Relaxed crystal structures

YWN2 (P-1), relaxed in r2SCAN:
{"group": "P-1", "cell": {"a": 6.373, "b": 6.435, "c": 6.504, "alpha": 120, "beta": 119.35, "gamma": 60.17}, "sites": [["Y", "2i", 0.7614, 0.7635, 0.5336], ["Y", "2i", 0.2508, 0.7564, 0.5096], ["W", "2i", 0.7493, 0.7084, -0.0003], ["W", "2i", 0.7106, 0.283, -0.0033], ["N", "2i", 0.5058, 0.5123, 0.2582], ["N", "2i", -0.0108, 0.4938, 0.2344], ["N", "2i", 0.4966, -0.0158, 0.2176], ["N", "2i", 0.9846, 0.9702, 0.2006]]}
